Relaxed crystal structures

LaCrN2 (P4/nmm), relaxed in PBE:
{"group": "P4/nmm", "origin": 2, "cell": {"a": 3.795, "c": 7.52}, "sites": [["La", "2c", 0.25, 0.25, 0.8281], ["Cr", "2c", 0.25, 0.25, 0.4105], ["N", "2c", 0.25, 0.25, 0.1573], ["N", "2b", 0.75, 0.25, 0.5]]}

CaCrN2 (P4/nmm), relaxed in PBE:
{"group": "P4/nmm", "origin": 2, "cell": {"a": 3.675, "c": 7.375}, "sites": [["Ca", "2c", 0.25, 0.25, 0.842], ["Cr", "2c", 0.25, 0.25, 0.4057], ["N", "2c", 0.25, 0.25, 0.1662], ["N", "2b", 0.75, 0.25, 0.5]]}
